Relaxed structures from a DFT study of Ru(cyclo[C(CH2CH2)CHCHCHCHCH])(chd) adsorbed on Ru(10-15)

They can include metastable forms and reference structures, such as a clean host or a free molecule. Learned potentials proposed many of the starting structures, and made any amorphous part.

A slab (C14H17Ru101), relaxed in rev-vdW-DF2 with the first 50 atoms held:
132
Lattice="14.2115 0 0 -6.4626 11.9131 0 0 0 25" pbc="T T F"
Ru 7.378 0.919 6
Ru 6.086 3.301 6
Ru 4.793 5.684 6
Ru 3.501 8.067 6
Ru 2.208 10.449 6
Ru 0.273 0.148 6.134
Ru -1.02 2.53 6.134
Ru -2.312 4.913 6.134
Ru -3.605 7.296 6.134
Ru -4.897 9.678 6.134
Ru 4.793 1.058 6.803
Ru 3.501 3.441 6.803
Ru 2.208 5.824 6.803
Ru 0.916 8.206 6.803
Ru -0.377 10.589 6.803
Ru 11.899 0.287 6.937
Ru 10.607 2.67 6.937
Ru 9.314 5.053 6.937
Ru 8.022 7.435 6.937
Ru 6.729 9.818 6.937
Ru 2.208 1.198 7.607
Ru 0.916 3.581 7.607
Ru -0.377 5.963 7.607
Ru -1.669 8.346 7.607
Ru -2.962 10.729 7.607
Ru 9.314 0.427 7.741
Ru 8.022 2.81 7.741
Ru 6.729 5.192 7.741
Ru 5.437 7.575 7.741
Ru 4.144 9.957 7.741
Ru -0.377 1.338 8.411
Ru -1.669 3.72 8.411
Ru -2.962 6.103 8.411
Ru -4.254 8.485 8.411
Ru -5.547 10.868 8.411
Ru 6.729 0.567 8.544
Ru 5.437 2.949 8.544
Ru 4.144 5.332 8.544
Ru 2.852 7.714 8.544
Ru 1.559 10.097 8.544
Ru 11.25 1.477 9.214
Ru 9.957 3.86 9.214
Ru 8.665 6.242 9.214
Ru 7.372 8.625 9.214
Ru 6.08 11.008 9.214
Ru 4.144 0.706 9.348
Ru 2.852 3.089 9.348
Ru 1.559 5.471 9.348
Ru 0.267 7.854 9.348
Ru -1.026 10.237 9.348
Ru 8.666 1.617 10.005
Ru 7.366 4.002 10.012
Ru 6.077 6.384 10.01
Ru 4.792 8.766 10.008
Ru 3.5 11.154 10.004
Ru 1.567 0.851 10.119
Ru 0.273 3.226 10.123
Ru -1.02 5.613 10.132
Ru -2.305 7.992 10.122
Ru -3.595 10.388 10.125
Ru 6.09 1.756 10.794
Ru 4.804 4.135 10.785
Ru 3.501 6.529 10.8
Ru 2.2 8.913 10.797
Ru 0.911 11.282 10.8
Ru 13.193 0.984 10.936
Ru 11.892 3.369 10.941
Ru 10.586 5.752 10.916
Ru 9.297 8.122 10.931
Ru 7.997 10.509 10.954
Ru 3.483 1.873 11.643
Ru 2.165 4.271 11.631
Ru -1.688 11.425 11.647
Ru 10.573 1.129 11.708
Ru 9.33 3.482 11.75
Ru 7.974 5.928 11.746
Ru 0.882 6.657 11.663
Ru 6.714 8.273 11.711
Ru -0.402 9.025 11.657
Ru 5.413 10.628 11.724
Ru 0.937 2.044 12.333
Ru -0.389 4.431 12.328
Ru -1.738 6.765 12.345
Ru -2.978 9.187 12.33
Ru -4.283 11.524 12.33
Ru 7.97 1.233 12.483
Ru 6.727 3.625 12.506
Ru 4.074 8.438 12.46
Ru 2.802 10.776 12.473
Ru 5.4 6.019 12.579
Ru 12.591 2.227 13.137
Ru 9.932 6.944 13.098
Ru 8.772 9.324 13.085
Ru 5.489 1.423 13.231
Ru 4.137 3.751 13.228
Ru 11.216 4.532 13.154
Ru 2.851 6.203 13.245
Ru 1.602 8.587 13.237
Ru 0.313 10.966 13.238
Ru 7.42 11.72 13.157
Ru 8.718 4.796 13.922
C 6.042 6.611 14.615
H 5.904 7.698 14.637
C 4.855 5.79 14.719
H 10.936 0.097 14.883
C 11.944 0.505 14.993
H 3.952 6.424 14.988
C 0.311 1.511 15.053
H 1.326 1.925 15.053
C 7.322 6.147 15.142
C 12.076 1.913 15.219
C -0.795 2.432 15.166
H 4.263 3.645 15.195
C 10.915 4.19 15.234
C 6.566 11.497 15.17
C 0.146 0.11 15.274
H 9.977 2.238 15.288
H 6.456 3.016 15.271
H -0.581 3.47 15.424
H 8.009 6.948 15.437
H 6.347 10.454 15.402
C 4.911 4.516 15.563
H -5.474 11.415 15.605
C 10.888 2.726 15.678
H 10.041 4.723 15.688
H -2.44 4.754 15.651
C 7.475 4.866 15.734
C 6.3 3.921 15.89
H 4.373 4.758 16.498
H 8.208 4.791 16.546
H 10.827 2.659 16.786
H 6.28 3.561 16.934

A slab (C14H17Ru101), relaxed in rev-vdW-DF2 with the first 50 atoms held:
132
Lattice="14.2115 0 0 -6.4626 11.9131 0 0 0 25" pbc="T T F"
Ru 7.378 0.919 6
Ru 6.086 3.301 6
Ru 4.793 5.684 6
Ru 3.501 8.067 6
Ru 2.208 10.449 6
Ru 0.273 0.148 6.134
Ru -1.02 2.53 6.134
Ru -2.312 4.913 6.134
Ru -3.605 7.296 6.134
Ru -4.897 9.678 6.134
Ru 4.793 1.058 6.803
Ru 3.501 3.441 6.803
Ru 2.208 5.824 6.803
Ru 0.916 8.206 6.803
Ru -0.377 10.589 6.803
Ru 11.899 0.287 6.937
Ru 10.607 2.67 6.937
Ru 9.314 5.053 6.937
Ru 8.022 7.435 6.937
Ru 6.729 9.818 6.937
Ru 2.208 1.198 7.607
Ru 0.916 3.581 7.607
Ru -0.377 5.963 7.607
Ru -1.669 8.346 7.607
Ru -2.962 10.729 7.607
Ru 9.314 0.427 7.741
Ru 8.022 2.81 7.741
Ru 6.729 5.192 7.741
Ru 5.437 7.575 7.741
Ru 4.144 9.957 7.741
Ru -0.377 1.338 8.411
Ru -1.669 3.72 8.411
Ru -2.962 6.103 8.411
Ru -4.254 8.485 8.411
Ru -5.547 10.868 8.411
Ru 6.729 0.567 8.544
Ru 5.437 2.949 8.544
Ru 4.144 5.332 8.544
Ru 2.852 7.714 8.544
Ru 1.559 10.097 8.544
Ru 11.25 1.477 9.214
Ru 9.957 3.86 9.214
Ru 8.665 6.242 9.214
Ru 7.372 8.625 9.214
Ru 6.08 11.008 9.214
Ru 4.144 0.706 9.348
Ru 2.852 3.089 9.348
Ru 1.559 5.471 9.348
Ru 0.267 7.854 9.348
Ru -1.026 10.237 9.348
Ru 8.671 1.625 10.021
Ru 7.383 4.005 10.014
Ru 6.096 6.389 10.012
Ru 4.791 8.762 10.019
Ru 3.509 11.152 10.021
Ru 1.568 0.849 10.125
Ru 0.272 3.226 10.121
Ru -1.022 5.61 10.121
Ru -2.308 8.001 10.116
Ru -3.597 10.385 10.133
Ru 0.915 11.284 10.746
Ru 6.085 1.752 10.794
Ru 4.788 4.142 10.795
Ru 3.486 6.518 10.797
Ru 2.193 8.919 10.803
Ru 13.185 0.993 10.932
Ru 11.876 3.35 10.941
Ru 10.572 5.738 10.923
Ru 9.295 8.118 10.931
Ru 7.999 10.514 10.938
Ru 2.18 4.269 11.642
Ru 0.931 6.672 11.589
Ru 10.569 1.119 11.731
Ru 3.474 1.88 11.651
Ru 6.7 8.265 11.74
Ru -0.382 9.047 11.65
Ru 5.398 10.619 11.726
Ru -1.67 11.408 11.654
Ru 9.286 3.493 11.758
Ru 7.998 5.883 11.756
Ru 0.932 2.059 12.344
Ru -3.006 9.165 12.335
Ru -4.284 11.518 12.336
Ru -0.421 4.429 12.357
Ru -1.726 6.788 12.375
Ru 7.95 1.214 12.488
Ru 6.678 3.623 12.475
Ru 5.402 6.009 12.472
Ru 4.085 8.374 12.489
Ru 2.804 10.799 12.469
Ru 11.262 4.609 13.084
Ru 10.003 6.966 13.082
Ru 8.726 9.324 13.076
Ru 7.411 11.731 13.122
Ru 5.466 1.456 13.231
Ru 12.61 2.251 13.164
Ru 4.187 3.821 13.224
Ru 2.855 6.166 13.237
Ru 1.626 8.544 13.35
Ru 0.27 10.963 13.318
Ru 0.141 6.462 14.031
H -1.733 8.916 14.494
C 0.309 1.782 14.947
H 1.305 2.242 14.939
H 1.357 4.228 14.924
H 11.043 0.119 14.953
C 12.03 0.581 15.03
C 0.252 0.352 15.155
C -0.824 2.637 15.215
C 6.713 11.642 15.186
C 12.104 1.99 15.256
C 0.563 4.857 15.351
C 1.407 9.463 15.375
C 0.422 10.554 15.395
H 6.578 10.605 15.498
H -5.308 11.743 15.478
H 11.211 2.537 15.568
C -1.431 8.821 15.56
H 2.446 9.717 15.607
H -1.589 4.576 15.704
C -0.39 7.725 15.715
C 0.998 8.11 15.667
C -0.64 4.017 15.818
H -1.674 10.963 15.813
H 0.839 11.498 15.781
C -0.917 10.189 16.025
H 1.749 7.461 16.126
H -2.347 8.541 16.103
H 1.002 5.374 16.224
H -0.636 6.956 16.461
H -0.532 3.848 16.911
H -0.779 10.169 17.126

A slab (C14H17Ru101), relaxed in rev-vdW-DF2 with the first 50 atoms held:
132
Lattice="14.2115 0 0 -6.4626 11.9131 0 0 0 25" pbc="T T F"
Ru 7.378 0.919 6
Ru 6.086 3.301 6
Ru 4.793 5.684 6
Ru 3.501 8.067 6
Ru 2.208 10.449 6
Ru 0.273 0.148 6.134
Ru -1.02 2.53 6.134
Ru -2.312 4.913 6.134
Ru -3.605 7.296 6.134
Ru -4.897 9.678 6.134
Ru 4.793 1.058 6.803
Ru 3.501 3.441 6.803
Ru 2.208 5.824 6.803
Ru 0.916 8.206 6.803
Ru -0.377 10.589 6.803
Ru 11.899 0.287 6.937
Ru 10.607 2.67 6.937
Ru 9.314 5.053 6.937
Ru 8.022 7.435 6.937
Ru 6.729 9.818 6.937
Ru 2.208 1.198 7.607
Ru 0.916 3.581 7.607
Ru -0.377 5.963 7.607
Ru -1.669 8.346 7.607
Ru -2.962 10.729 7.607
Ru 9.314 0.427 7.741
Ru 8.022 2.81 7.741
Ru 6.729 5.192 7.741
Ru 5.437 7.575 7.741
Ru 4.144 9.957 7.741
Ru -0.377 1.338 8.411
Ru -1.669 3.72 8.411
Ru -2.962 6.103 8.411
Ru -4.254 8.485 8.411
Ru -5.547 10.868 8.411
Ru 6.729 0.567 8.544
Ru 5.437 2.949 8.544
Ru 4.144 5.332 8.544
Ru 2.852 7.714 8.544
Ru 1.559 10.097 8.544
Ru 11.25 1.477 9.214
Ru 9.957 3.86 9.214
Ru 8.665 6.242 9.214
Ru 7.372 8.625 9.214
Ru 6.08 11.008 9.214
Ru 4.144 0.706 9.348
Ru 2.852 3.089 9.348
Ru 1.559 5.471 9.348
Ru 0.267 7.854 9.348
Ru -1.026 10.237 9.348
Ru 8.67 1.622 10.024
Ru 7.383 4.01 10.014
Ru 6.095 6.388 10.011
Ru 4.79 8.765 10.026
Ru 3.501 11.147 10.033
Ru 1.568 0.846 10.114
Ru 0.282 3.225 10.11
Ru -1.022 5.608 10.108
Ru -2.317 8.005 10.105
Ru -3.6 10.383 10.114
Ru 6.081 1.761 10.797
Ru 4.794 4.143 10.793
Ru 3.478 6.512 10.811
Ru 2.184 8.909 10.8
Ru 0.918 11.29 10.778
Ru 13.17 0.974 10.932
Ru 11.86 3.377 10.917
Ru 10.579 5.731 10.939
Ru 9.292 8.126 10.934
Ru 8.008 10.503 10.936
Ru 2.182 4.267 11.642
Ru 0.918 6.656 11.601
Ru -0.414 9.026 11.629
Ru 10.601 1.135 11.711
Ru 3.474 1.881 11.653
Ru 9.304 3.494 11.734
Ru 8 5.882 11.748
Ru 6.702 8.26 11.749
Ru 5.427 10.645 11.721
Ru -1.701 11.409 11.651
Ru 0.885 2.015 12.31
Ru -0.383 4.347 12.325
Ru -3.011 9.165 12.33
Ru -4.292 11.547 12.335
Ru -1.751 6.853 12.362
Ru 7.954 1.262 12.469
Ru 6.68 3.628 12.475
Ru 5.386 6.014 12.474
Ru 4.099 8.357 12.476
Ru 2.855 10.805 12.562
Ru 12.59 2.164 13.128
Ru 9.99 6.973 13.083
Ru 8.708 9.352 13.088
Ru 7.439 11.717 13.085
Ru 5.441 1.468 13.224
Ru 4.189 3.825 13.226
Ru 11.385 4.597 13.18
Ru 2.854 6.135 13.253
Ru 1.563 8.48 13.347
Ru 0.225 10.997 13.28
Ru -0.085 6.494 14.024
H 0.803 3.505 14.419
H 9.985 0.512 14.723
C 3.453 10.251 14.719
C 2.868 11.553 14.673
H 4.544 10.173 14.761
C 1.467 11.721 15.046
C 11.774 3.339 15.112
H -1.268 8.616 15.142
C 12.654 2.177 15.245
C 2.675 9.106 15.175
H 10.702 3.194 15.298
C -1.913 4.681 15.26
H 7.605 0.794 15.384
C 0.689 10.576 15.389
C 0.447 3.708 15.454
C -0.465 4.933 15.478
C 1.291 9.256 15.486
H 12.135 1.269 15.589
C -0.727 7.767 15.588
H 3.221 8.255 15.59
H -2.59 5.421 15.703
H 0.438 1.577 15.845
H -0.264 10.726 15.908
C -0.242 2.437 15.961
H 1.361 3.92 16.033
H -1.416 7.239 16.269
C 0.539 8.233 16.304
H -0.325 5.492 16.418
H 1.208 7.384 16.532
H -0.453 2.54 17.045
H 0.284 8.692 17.285

A slab (C14H17Ru101), relaxed in rev-vdW-DF2 with the first 50 atoms held:
132
Lattice="14.2115 0 0 -6.4626 11.9131 0 0 0 25" pbc="T T F"
Ru 7.378 0.919 6
Ru 6.086 3.301 6
Ru 4.793 5.684 6
Ru 3.501 8.067 6
Ru 2.208 10.449 6
Ru 0.273 0.148 6.134
Ru -1.02 2.53 6.134
Ru -2.312 4.913 6.134
Ru -3.605 7.296 6.134
Ru -4.897 9.678 6.134
Ru 4.793 1.058 6.803
Ru 3.501 3.441 6.803
Ru 2.208 5.824 6.803
Ru 0.916 8.206 6.803
Ru -0.377 10.589 6.803
Ru 11.899 0.287 6.937
Ru 10.607 2.67 6.937
Ru 9.314 5.053 6.937
Ru 8.022 7.435 6.937
Ru 6.729 9.818 6.937
Ru 2.208 1.198 7.607
Ru 0.916 3.581 7.607
Ru -0.377 5.963 7.607
Ru -1.669 8.346 7.607
Ru -2.962 10.729 7.607
Ru 9.314 0.427 7.741
Ru 8.022 2.81 7.741
Ru 6.729 5.192 7.741
Ru 5.437 7.575 7.741
Ru 4.144 9.957 7.741
Ru -0.377 1.338 8.411
Ru -1.669 3.72 8.411
Ru -2.962 6.103 8.411
Ru -4.254 8.485 8.411
Ru -5.547 10.868 8.411
Ru 6.729 0.567 8.544
Ru 5.437 2.949 8.544
Ru 4.144 5.332 8.544
Ru 2.852 7.714 8.544
Ru 1.559 10.097 8.544
Ru 11.25 1.477 9.214
Ru 9.957 3.86 9.214
Ru 8.665 6.242 9.214
Ru 7.372 8.625 9.214
Ru 6.08 11.008 9.214
Ru 4.144 0.706 9.348
Ru 2.852 3.089 9.348
Ru 1.559 5.471 9.348
Ru 0.267 7.854 9.348
Ru -1.026 10.237 9.348
Ru 8.665 1.616 10.005
Ru 7.367 4.001 10.012
Ru 6.076 6.384 10.009
Ru 4.792 8.765 10.008
Ru 3.499 11.152 10.003
Ru 1.567 0.851 10.119
Ru 0.273 3.227 10.124
Ru -1.02 5.613 10.133
Ru -2.305 7.992 10.122
Ru -3.596 10.388 10.125
Ru 6.089 1.756 10.795
Ru 4.805 4.136 10.786
Ru 3.502 6.528 10.801
Ru 2.2 8.912 10.797
Ru 0.911 11.281 10.799
Ru 13.191 0.984 10.936
Ru 11.892 3.369 10.943
Ru 10.586 5.752 10.914
Ru 9.296 8.124 10.932
Ru 7.997 10.51 10.956
Ru 3.483 1.874 11.644
Ru 2.165 4.27 11.632
Ru -1.689 11.424 11.647
Ru 10.572 1.127 11.707
Ru 9.335 3.48 11.749
Ru 7.973 5.929 11.742
Ru 0.882 6.656 11.663
Ru 6.714 8.273 11.711
Ru -0.402 9.024 11.657
Ru 5.413 10.628 11.723
Ru 0.932 2.042 12.33
Ru -0.387 4.428 12.33
Ru -1.737 6.766 12.345
Ru -2.979 9.188 12.329
Ru -4.281 11.527 12.33
Ru 7.969 1.231 12.484
Ru 6.727 3.623 12.508
Ru 4.074 8.437 12.461
Ru 2.801 10.774 12.473
Ru 5.402 6.02 12.583
Ru 12.586 2.223 13.14
Ru 9.931 6.944 13.096
Ru 8.773 9.325 13.086
Ru 5.49 1.422 13.231
Ru 4.14 3.751 13.229
Ru 11.208 4.531 13.159
Ru 2.852 6.202 13.246
Ru 1.602 8.586 13.238
Ru 0.313 10.965 13.237
Ru 7.416 11.719 13.16
Ru 8.711 4.802 13.909
C 6.053 6.617 14.624
H 5.913 7.703 14.642
C 4.867 5.794 14.725
H 10.847 0.187 14.844
C 11.876 0.537 14.964
H 3.962 6.423 14.992
C 0.298 1.384 15.079
H 1.334 1.738 15.108
C 7.334 6.156 15.148
C 6.446 11.466 15.127
C 12.085 1.928 15.227
C -0.759 2.37 15.163
H 4.288 3.643 15.19
H 6.469 3.008 15.312
C 11.01 4.249 15.263
H 6.162 10.429 15.312
C -6.416 11.911 15.301
H 10.006 2.333 15.372
H -0.488 3.394 15.43
H 8.021 6.956 15.442
C 4.925 4.517 15.565
H -2.298 4.776 15.624
C 10.948 2.791 15.72
H 10.179 4.82 15.737
C 7.494 4.867 15.724
H -5.624 11.25 15.654
C 6.315 3.93 15.905
H 4.377 4.752 16.496
H 8.249 4.779 16.514
H 10.93 2.734 16.831
H 6.296 3.599 16.959
